Relaxed structures from a DFT study of IrH(PF3)4 adsorbed on Ir(111) precovered with 5.0 O per nm²

They can include metastable forms and reference structures, such as a clean host or a free molecule. Learned potentials proposed many of the starting structures, and made any amorphous part.

A slab (F12HIr151O8P4), relaxed in rev-vdW-DF2 with the first 100 atoms held:
176
Lattice="13.643 0 0 -6.8215 11.8152 0 0 0 32.5" pbc="T T F"
Ir 1.364 0.788 6
Ir 4.093 0.788 6
Ir 6.821 0.788 6
Ir 9.55 0.788 6
Ir 12.279 0.788 6
Ir 0 3.151 6
Ir 2.729 3.151 6
Ir 5.457 3.151 6
Ir 8.186 3.151 6
Ir 10.914 3.151 6
Ir -1.364 5.514 6
Ir 1.364 5.514 6
Ir 4.093 5.514 6
Ir 6.822 5.514 6
Ir 9.55 5.514 6
Ir -2.729 7.877 6
Ir 0 7.877 6
Ir 2.729 7.877 6
Ir 5.457 7.877 6
Ir 8.186 7.877 6
Ir -4.093 10.24 6
Ir -1.364 10.24 6
Ir 1.364 10.24 6
Ir 4.093 10.24 6
Ir 6.822 10.24 6
Ir 0 0 8.228
Ir 2.729 0 8.228
Ir 5.457 0 8.228
Ir 8.186 0 8.228
Ir 10.914 0 8.228
Ir -1.364 2.363 8.228
Ir 1.364 2.363 8.228
Ir 4.093 2.363 8.228
Ir 6.822 2.363 8.228
Ir 9.55 2.363 8.228
Ir -2.729 4.726 8.228
Ir 0 4.726 8.228
Ir 2.729 4.726 8.228
Ir 5.457 4.726 8.228
Ir 8.186 4.726 8.228
Ir -4.093 7.089 8.228
Ir -1.364 7.089 8.228
Ir 1.364 7.089 8.228
Ir 4.093 7.089 8.228
Ir 6.821 7.089 8.228
Ir -5.457 9.452 8.228
Ir -2.729 9.452 8.228
Ir 0 9.452 8.228
Ir 2.729 9.452 8.228
Ir 5.457 9.452 8.228
Ir 0 1.575 10.456
Ir 2.729 1.575 10.456
Ir 5.457 1.575 10.456
Ir 8.186 1.575 10.456
Ir 10.914 1.575 10.456
Ir -1.364 3.938 10.456
Ir 1.364 3.938 10.456
Ir 4.093 3.938 10.456
Ir 6.822 3.938 10.456
Ir 9.55 3.938 10.456
Ir -2.729 6.301 10.456
Ir 0 6.301 10.456
Ir 2.729 6.301 10.456
Ir 5.457 6.301 10.456
Ir 8.186 6.301 10.456
Ir -4.093 8.665 10.456
Ir -1.364 8.665 10.456
Ir 1.364 8.665 10.456
Ir 4.093 8.665 10.456
Ir 6.821 8.665 10.456
Ir -5.457 11.027 10.456
Ir -2.729 11.027 10.456
Ir 0 11.027 10.456
Ir 2.729 11.027 10.456
Ir 5.457 11.027 10.456
Ir 1.364 0.788 12.684
Ir 4.093 0.788 12.684
Ir 6.821 0.788 12.684
Ir 9.55 0.788 12.684
Ir 12.279 0.788 12.684
Ir 0 3.151 12.684
Ir 2.729 3.151 12.684
Ir 5.457 3.151 12.684
Ir 8.186 3.151 12.684
Ir 10.914 3.151 12.684
Ir -1.364 5.514 12.684
Ir 1.364 5.514 12.684
Ir 4.093 5.514 12.684
Ir 6.822 5.514 12.684
Ir 9.55 5.514 12.684
Ir -2.729 7.877 12.684
Ir 0 7.877 12.684
Ir 2.729 7.877 12.684
Ir 5.457 7.877 12.684
Ir 8.186 7.877 12.684
Ir -4.093 10.24 12.684
Ir -1.364 10.24 12.684
Ir 1.364 10.24 12.684
Ir 4.093 10.24 12.684
Ir 6.822 10.24 12.684
Ir 0.002 0 14.92
Ir 10.921 0.016 14.912
Ir -1.362 2.358 14.879
Ir 1.361 2.357 14.884
Ir 4.11 2.357 14.908
Ir 6.821 2.361 14.876
Ir 9.542 2.369 14.922
Ir -2.716 4.72 14.904
Ir -0.009 4.729 14.926
Ir 2.716 4.715 14.912
Ir 5.456 4.743 14.912
Ir 8.203 4.717 14.905
Ir -4.088 7.108 14.904
Ir -1.378 7.08 14.906
Ir 1.36 7.091 14.885
Ir 4.094 7.105 14.901
Ir 6.838 7.08 14.905
Ir -2.717 9.445 14.905
Ir 2.73 9.442 14.919
Ir 8.171 9.45 14.902
Ir 0.003 9.467 14.906
Ir 5.459 9.461 14.878
Ir -4.099 11.813 14.883
Ir -1.376 11.805 14.898
Ir 1.379 11.809 14.911
Ir 2.774 1.594 17.067
Ir 5.423 1.581 17.134
Ir 8.168 1.57 17.125
Ir 10.883 1.578 17.109
Ir 4.084 3.93 17.087
Ir 1.388 3.959 17.115
Ir 6.785 3.961 17.071
Ir -2.739 6.327 17.129
Ir -0.016 6.31 17.127
Ir 2.728 6.261 17.07
Ir 5.456 6.268 17.11
Ir 8.197 6.303 17.104
Ir 6.832 8.63 17.129
Ir -4.104 8.689 17.112
Ir -1.36 8.662 17.125
Ir 1.355 8.666 17.128
Ir -2.737 11.015 17.122
Ir -0.02 11.042 17.114
Ir 2.731 11.02 17.106
Ir 0.046 1.506 17.161
Ir 9.47 3.902 17.202
Ir -1.33 3.99 17.224
Ir 4.023 8.624 17.213
Ir -5.517 11.037 17.154
Ir 5.494 11.094 17.155
O 6.804 0.802 18.448
O 0.097 3.078 18.435
O 10.908 3.1 18.446
O 5.484 7.826 18.439
O -4.126 10.264 18.441
O 4.111 10.319 18.436
O 9.529 5.574 18.454
O 0 7.882 18.46
H 4.082 3.919 19.674
F 2.243 1.431 20.174
F 7.161 3.534 20.211
F 2.861 6.77 20.204
F 4.474 0.726 20.517
F 1.133 5.181 20.49
F 6.657 5.827 20.49
P 3.469 1.786 21.106
P 6.234 4.443 21.111
P 2.543 5.514 21.108
Ir 4.08 3.917 21.338
F 3.023 0.982 22.388
F 7.141 4.49 22.401
F 2.048 6.277 22.396
P 4.076 3.917 23.589
F 4.97 2.873 24.344
F 2.723 3.664 24.34
F 4.531 5.214 24.343

A slab (F12HIr151O8P4), relaxed in rev-vdW-DF2 with the first 100 atoms held:
176
Lattice="13.643 0 0 -6.8215 11.8152 0 0 0 32.5" pbc="T T F"
Ir 1.364 0.788 6
Ir 4.093 0.788 6
Ir 6.821 0.788 6
Ir 9.55 0.788 6
Ir 12.279 0.788 6
Ir 0 3.151 6
Ir 2.729 3.151 6
Ir 5.457 3.151 6
Ir 8.186 3.151 6
Ir 10.914 3.151 6
Ir -1.364 5.514 6
Ir 1.364 5.514 6
Ir 4.093 5.514 6
Ir 6.822 5.514 6
Ir 9.55 5.514 6
Ir -2.729 7.877 6
Ir 0 7.877 6
Ir 2.729 7.877 6
Ir 5.457 7.877 6
Ir 8.186 7.877 6
Ir -4.093 10.24 6
Ir -1.364 10.24 6
Ir 1.364 10.24 6
Ir 4.093 10.24 6
Ir 6.822 10.24 6
Ir 0 0 8.228
Ir 2.729 0 8.228
Ir 5.457 0 8.228
Ir 8.186 0 8.228
Ir 10.914 0 8.228
Ir -1.364 2.363 8.228
Ir 1.364 2.363 8.228
Ir 4.093 2.363 8.228
Ir 6.822 2.363 8.228
Ir 9.55 2.363 8.228
Ir -2.729 4.726 8.228
Ir 0 4.726 8.228
Ir 2.729 4.726 8.228
Ir 5.457 4.726 8.228
Ir 8.186 4.726 8.228
Ir -4.093 7.089 8.228
Ir -1.364 7.089 8.228
Ir 1.364 7.089 8.228
Ir 4.093 7.089 8.228
Ir 6.821 7.089 8.228
Ir -5.457 9.452 8.228
Ir -2.729 9.452 8.228
Ir 0 9.452 8.228
Ir 2.729 9.452 8.228
Ir 5.457 9.452 8.228
Ir 0 1.575 10.456
Ir 2.729 1.575 10.456
Ir 5.457 1.575 10.456
Ir 8.186 1.575 10.456
Ir 10.914 1.575 10.456
Ir -1.364 3.938 10.456
Ir 1.364 3.938 10.456
Ir 4.093 3.938 10.456
Ir 6.822 3.938 10.456
Ir 9.55 3.938 10.456
Ir -2.729 6.301 10.456
Ir 0 6.301 10.456
Ir 2.729 6.301 10.456
Ir 5.457 6.301 10.456
Ir 8.186 6.301 10.456
Ir -4.093 8.665 10.456
Ir -1.364 8.665 10.456
Ir 1.364 8.665 10.456
Ir 4.093 8.665 10.456
Ir 6.821 8.665 10.456
Ir -5.457 11.027 10.456
Ir -2.729 11.027 10.456
Ir 0 11.027 10.456
Ir 2.729 11.027 10.456
Ir 5.457 11.027 10.456
Ir 1.364 0.788 12.684
Ir 4.093 0.788 12.684
Ir 6.821 0.788 12.684
Ir 9.55 0.788 12.684
Ir 12.279 0.788 12.684
Ir 0 3.151 12.684
Ir 2.729 3.151 12.684
Ir 5.457 3.151 12.684
Ir 8.186 3.151 12.684
Ir 10.914 3.151 12.684
Ir -1.364 5.514 12.684
Ir 1.364 5.514 12.684
Ir 4.093 5.514 12.684
Ir 6.822 5.514 12.684
Ir 9.55 5.514 12.684
Ir -2.729 7.877 12.684
Ir 0 7.877 12.684
Ir 2.729 7.877 12.684
Ir 5.457 7.877 12.684
Ir 8.186 7.877 12.684
Ir -4.093 10.24 12.684
Ir -1.364 10.24 12.684
Ir 1.364 10.24 12.684
Ir 4.093 10.24 12.684
Ir 6.822 10.24 12.684
Ir 2.739 0.002 14.905
Ir 5.458 0.009 14.874
Ir 8.181 0.003 14.926
Ir 13.628 0.003 14.933
Ir -1.366 2.365 14.877
Ir 1.372 2.368 14.931
Ir 4.095 2.382 14.907
Ir 6.814 2.371 14.928
Ir 9.549 2.367 14.884
Ir -2.728 4.726 14.92
Ir -0.008 4.725 14.873
Ir 2.713 4.716 14.9
Ir 5.467 4.716 14.901
Ir 8.193 4.723 14.872
Ir -1.362 7.096 14.925
Ir 1.378 7.081 14.907
Ir 4.093 7.079 14.95
Ir 6.805 7.078 14.904
Ir 9.541 7.08 14.904
Ir -5.448 9.447 14.897
Ir -0.01 9.446 14.901
Ir -2.728 9.465 14.895
Ir 2.731 9.453 14.882
Ir 5.458 9.457 14.892
Ir 4.098 11.808 14.886
Ir 0.002 1.536 17.118
Ir 8.163 1.524 17.121
Ir 10.914 1.534 17.055
Ir 2.732 1.591 17.118
Ir 5.445 1.616 17.133
Ir 4.086 3.932 17.127
Ir -2.734 6.236 17.121
Ir -0.008 6.332 17.122
Ir 8.182 6.316 17.103
Ir -4.139 8.676 17.132
Ir 1.392 8.684 17.058
Ir 4.09 8.688 17.113
Ir 6.858 8.688 17.054
Ir -5.471 11.003 17.057
Ir 0.049 11.053 17.131
Ir 2.702 11.052 17.071
Ir -1.434 3.938 17.155
Ir 1.367 3.887 17.206
Ir 6.814 3.891 17.213
Ir 9.624 3.939 17.16
Ir 2.727 6.366 17.197
Ir 5.468 6.364 17.194
Ir -1.311 8.634 17.175
Ir -2.783 11.034 17.212
Ir 5.456 11.058 17.19
O -0.109 3.103 18.444
O 8.296 3.094 18.434
O 4.092 5.475 18.45
O 1.306 5.551 18.443
O -2.798 7.828 18.415
H 4.88 9.811 18.407
O -1.289 10.267 18.431
O 4.079 0.87 18.473
O 6.877 5.553 18.45
F 11.159 1.948 20.145
F 1.424 9.872 20.123
Ir 4.77 10.433 20.248
F -5.564 11.05 20.175
F 8.765 0.417 20.343
F 7.617 8.694 20.287
F 5.366 7.179 20.619
P 6.972 10.065 20.646
P 2.555 10.824 20.606
F 3.009 7.652 20.666
P 11.915 0.774 20.846
F -0.279 1.347 20.889
P 4.38 8.33 20.973
F 2.239 10.739 22.144
F 7.3 10.079 22.181
F 11.482 1.106 22.32
F 4.379 8.157 22.533

A slab (F12HIr151O8P4), relaxed in rev-vdW-DF2 with the first 100 atoms held:
176
Lattice="13.643 0 0 -6.8215 11.8152 0 0 0 32.5" pbc="T T F"
Ir 1.364 0.788 6
Ir 4.093 0.788 6
Ir 6.821 0.788 6
Ir 9.55 0.788 6
Ir 12.279 0.788 6
Ir 0 3.151 6
Ir 2.729 3.151 6
Ir 5.457 3.151 6
Ir 8.186 3.151 6
Ir 10.914 3.151 6
Ir -1.364 5.514 6
Ir 1.364 5.514 6
Ir 4.093 5.514 6
Ir 6.822 5.514 6
Ir 9.55 5.514 6
Ir -2.729 7.877 6
Ir 0 7.877 6
Ir 2.729 7.877 6
Ir 5.457 7.877 6
Ir 8.186 7.877 6
Ir -4.093 10.24 6
Ir -1.364 10.24 6
Ir 1.364 10.24 6
Ir 4.093 10.24 6
Ir 6.822 10.24 6
Ir 0 0 8.228
Ir 2.729 0 8.228
Ir 5.457 0 8.228
Ir 8.186 0 8.228
Ir 10.914 0 8.228
Ir -1.364 2.363 8.228
Ir 1.364 2.363 8.228
Ir 4.093 2.363 8.228
Ir 6.822 2.363 8.228
Ir 9.55 2.363 8.228
Ir -2.729 4.726 8.228
Ir 0 4.726 8.228
Ir 2.729 4.726 8.228
Ir 5.457 4.726 8.228
Ir 8.186 4.726 8.228
Ir -4.093 7.089 8.228
Ir -1.364 7.089 8.228
Ir 1.364 7.089 8.228
Ir 4.093 7.089 8.228
Ir 6.821 7.089 8.228
Ir -5.457 9.452 8.228
Ir -2.729 9.452 8.228
Ir 0 9.452 8.228
Ir 2.729 9.452 8.228
Ir 5.457 9.452 8.228
Ir 0 1.575 10.456
Ir 2.729 1.575 10.456
Ir 5.457 1.575 10.456
Ir 8.186 1.575 10.456
Ir 10.914 1.575 10.456
Ir -1.364 3.938 10.456
Ir 1.364 3.938 10.456
Ir 4.093 3.938 10.456
Ir 6.822 3.938 10.456
Ir 9.55 3.938 10.456
Ir -2.729 6.301 10.456
Ir 0 6.301 10.456
Ir 2.729 6.301 10.456
Ir 5.457 6.301 10.456
Ir 8.186 6.301 10.456
Ir -4.093 8.665 10.456
Ir -1.364 8.665 10.456
Ir 1.364 8.665 10.456
Ir 4.093 8.665 10.456
Ir 6.821 8.665 10.456
Ir -5.457 11.027 10.456
Ir -2.729 11.027 10.456
Ir 0 11.027 10.456
Ir 2.729 11.027 10.456
Ir 5.457 11.027 10.456
Ir 1.364 0.788 12.684
Ir 4.093 0.788 12.684
Ir 6.821 0.788 12.684
Ir 9.55 0.788 12.684
Ir 12.279 0.788 12.684
Ir 0 3.151 12.684
Ir 2.729 3.151 12.684
Ir 5.457 3.151 12.684
Ir 8.186 3.151 12.684
Ir 10.914 3.151 12.684
Ir -1.364 5.514 12.684
Ir 1.364 5.514 12.684
Ir 4.093 5.514 12.684
Ir 6.822 5.514 12.684
Ir 9.55 5.514 12.684
Ir -2.729 7.877 12.684
Ir 0 7.877 12.684
Ir 2.729 7.877 12.684
Ir 5.457 7.877 12.684
Ir 8.186 7.877 12.684
Ir -4.093 10.24 12.684
Ir -1.364 10.24 12.684
Ir 1.364 10.24 12.684
Ir 4.093 10.24 12.684
Ir 6.822 10.24 12.684
Ir 2.725 -0.001 14.885
Ir 10.922 0.014 14.906
Ir -1.364 2.361 14.879
Ir 1.36 2.359 14.883
Ir 4.108 2.357 14.906
Ir 6.819 2.361 14.874
Ir 9.54 2.355 14.899
Ir -2.717 4.732 14.925
Ir -0.009 4.729 14.925
Ir 2.716 4.714 14.909
Ir 5.458 4.743 14.908
Ir 8.204 4.719 14.908
Ir -4.09 7.104 14.91
Ir -1.364 7.086 14.878
Ir 1.362 7.089 14.885
Ir 4.093 7.105 14.899
Ir 6.824 7.089 14.879
Ir -2.716 9.447 14.906
Ir 2.727 9.443 14.925
Ir 8.187 9.443 14.925
Ir -0.006 9.459 14.929
Ir 5.459 9.461 14.878
Ir -6.819 11.813 14.922
Ir -1.375 11.805 14.9
Ir 1.376 11.806 14.91
Ir 2.769 1.61 17.066
Ir 5.427 1.59 17.136
Ir 8.165 1.574 17.12
Ir 10.875 1.589 17.124
Ir 4.097 3.928 17.084
Ir 9.501 3.94 17.118
Ir 1.389 3.961 17.118
Ir 6.818 3.979 17.067
Ir -2.743 6.293 17.124
Ir 0.027 6.293 17.143
Ir 2.741 6.259 17.064
Ir 5.449 6.263 17.124
Ir 8.185 6.259 17.067
Ir 6.828 8.63 17.136
Ir 1.365 8.663 17.113
Ir -5.52 11.044 17.133
Ir -0.019 11.043 17.117
Ir 2.738 11.037 17.106
Ir -2.743 11.05 17.132
Ir 5.488 11.092 17.15
Ir 0.034 1.509 17.161
Ir -1.369 4.029 17.221
Ir -4.17 8.642 17.192
Ir 4.028 8.623 17.211
Ir -1.334 8.722 17.216
O 6.805 0.808 18.447
O 0.061 3.096 18.413
O 10.841 3.148 18.443
O -2.744 7.835 18.437
O 5.486 7.826 18.441
O -4.138 10.328 18.437
O 4.11 10.317 18.435
O 0.082 7.837 18.47
H 4.078 3.908 19.708
F 2.221 1.427 20.183
F 2.864 6.754 20.215
F 7.148 3.474 20.284
F 4.452 0.72 20.523
F 1.125 5.177 20.5
F 6.658 5.777 20.506
P 3.444 1.774 21.121
P 2.534 5.506 21.125
P 6.219 4.408 21.155
Ir 4.06 3.901 21.369
F 2.996 0.957 22.394
F 2.034 6.279 22.406
F 7.115 4.479 22.451
P 4.036 3.895 23.621
F 4.913 2.839 24.38
F 2.675 3.654 24.361
F 4.499 5.184 24.384

A slab (F12HIr151O8P4), relaxed in rev-vdW-DF2 with the first 100 atoms held:
176
Lattice="13.643 0 0 -6.8215 11.8152 0 0 0 32.5" pbc="T T F"
Ir 1.364 0.788 6
Ir 4.093 0.788 6
Ir 6.821 0.788 6
Ir 9.55 0.788 6
Ir 12.279 0.788 6
Ir 0 3.151 6
Ir 2.729 3.151 6
Ir 5.457 3.151 6
Ir 8.186 3.151 6
Ir 10.914 3.151 6
Ir -1.364 5.514 6
Ir 1.364 5.514 6
Ir 4.093 5.514 6
Ir 6.822 5.514 6
Ir 9.55 5.514 6
Ir -2.729 7.877 6
Ir 0 7.877 6
Ir 2.729 7.877 6
Ir 5.457 7.877 6
Ir 8.186 7.877 6
Ir -4.093 10.24 6
Ir -1.364 10.24 6
Ir 1.364 10.24 6
Ir 4.093 10.24 6
Ir 6.822 10.24 6
Ir 0 0 8.228
Ir 2.729 0 8.228
Ir 5.457 0 8.228
Ir 8.186 0 8.228
Ir 10.914 0 8.228
Ir -1.364 2.363 8.228
Ir 1.364 2.363 8.228
Ir 4.093 2.363 8.228
Ir 6.822 2.363 8.228
Ir 9.55 2.363 8.228
Ir -2.729 4.726 8.228
Ir 0 4.726 8.228
Ir 2.729 4.726 8.228
Ir 5.457 4.726 8.228
Ir 8.186 4.726 8.228
Ir -4.093 7.089 8.228
Ir -1.364 7.089 8.228
Ir 1.364 7.089 8.228
Ir 4.093 7.089 8.228
Ir 6.821 7.089 8.228
Ir -5.457 9.452 8.228
Ir -2.729 9.452 8.228
Ir 0 9.452 8.228
Ir 2.729 9.452 8.228
Ir 5.457 9.452 8.228
Ir 0 1.575 10.456
Ir 2.729 1.575 10.456
Ir 5.457 1.575 10.456
Ir 8.186 1.575 10.456
Ir 10.914 1.575 10.456
Ir -1.364 3.938 10.456
Ir 1.364 3.938 10.456
Ir 4.093 3.938 10.456
Ir 6.822 3.938 10.456
Ir 9.55 3.938 10.456
Ir -2.729 6.301 10.456
Ir 0 6.301 10.456
Ir 2.729 6.301 10.456
Ir 5.457 6.301 10.456
Ir 8.186 6.301 10.456
Ir -4.093 8.665 10.456
Ir -1.364 8.665 10.456
Ir 1.364 8.665 10.456
Ir 4.093 8.665 10.456
Ir 6.821 8.665 10.456
Ir -5.457 11.027 10.456
Ir -2.729 11.027 10.456
Ir 0 11.027 10.456
Ir 2.729 11.027 10.456
Ir 5.457 11.027 10.456
Ir 1.364 0.788 12.684
Ir 4.093 0.788 12.684
Ir 6.821 0.788 12.684
Ir 9.55 0.788 12.684
Ir 12.279 0.788 12.684
Ir 0 3.151 12.684
Ir 2.729 3.151 12.684
Ir 5.457 3.151 12.684
Ir 8.186 3.151 12.684
Ir 10.914 3.151 12.684
Ir -1.364 5.514 12.684
Ir 1.364 5.514 12.684
Ir 4.093 5.514 12.684
Ir 6.822 5.514 12.684
Ir 9.55 5.514 12.684
Ir -2.729 7.877 12.684
Ir 0 7.877 12.684
Ir 2.729 7.877 12.684
Ir 5.457 7.877 12.684
Ir 8.186 7.877 12.684
Ir -4.093 10.24 12.684
Ir -1.364 10.24 12.684
Ir 1.364 10.24 12.684
Ir 4.093 10.24 12.684
Ir 6.822 10.24 12.684
Ir 2.728 0.017 14.911
Ir 5.459 0.001 14.885
Ir 10.916 0.016 14.9
Ir -1.353 2.365 14.905
Ir 1.36 2.367 14.877
Ir 4.093 2.35 14.922
Ir 6.822 2.378 14.906
Ir 9.539 2.356 14.902
Ir -2.723 4.736 14.904
Ir 0 4.726 14.922
Ir 2.725 4.73 14.888
Ir 5.441 4.72 14.907
Ir 8.199 4.719 14.903
Ir -1.366 7.084 14.88
Ir 1.363 7.083 14.887
Ir 4.105 7.096 14.917
Ir 6.82 7.089 14.88
Ir 9.536 7.081 14.906
Ir -2.715 9.443 14.912
Ir 2.718 9.441 14.906
Ir -5.44 9.462 14.922
Ir -0.009 9.459 14.92
Ir 5.456 9.452 14.882
Ir 1.376 11.808 14.908
Ir 6.811 11.804 14.905
Ir -0.021 1.544 17.132
Ir 5.469 1.582 17.134
Ir 8.183 1.575 17.121
Ir 10.918 1.586 17.118
Ir 4.092 3.926 17.109
Ir 9.562 3.933 17.122
Ir -1.315 3.964 17.134
Ir 6.826 3.953 17.116
Ir -2.764 6.3 17.127
Ir 2.778 6.333 17.08
Ir 5.423 6.333 17.145
Ir 8.169 6.285 17.117
Ir 4.104 8.622 17.143
Ir -4.135 8.685 17.133
Ir 1.349 8.666 17.097
Ir 6.866 8.687 17.073
Ir -5.46 10.984 17.128
Ir -2.722 11.03 17.078
Ir 0.013 11.035 17.129
Ir 2.744 11.024 17.117
Ir 5.433 11.019 17.115
Ir 2.789 1.55 17.211
Ir 1.324 3.991 17.164
Ir 0.028 6.239 17.157
Ir -1.354 8.727 17.214
O 1.322 0.736 18.434
O 2.701 3.234 18.436
O 10.94 3.166 18.439
O 6.793 5.527 18.443
O 0.055 7.813 18.441
O -2.8 7.871 18.432
O 4.089 10.213 18.444
O 6.827 0.793 18.459
H 1.864 6.486 19.956
F 1.856 9.529 20.382
F 4.448 4.732 20.51
F -1.042 5.308 20.5
F 0.558 3.571 20.552
F 4.909 7.049 20.563
F -0.318 8.948 21.128
P 0.253 4.918 21.312
P 4.001 6.006 21.325
P 1.182 8.583 21.447
Ir 1.842 6.455 21.603
F -0.452 4.301 22.583
F 4.913 5.794 22.595
F 1.351 9.505 22.718
P 1.856 6.368 23.852
F 2.173 5.001 24.553
F 0.546 6.737 24.633
F 2.866 7.276 24.636
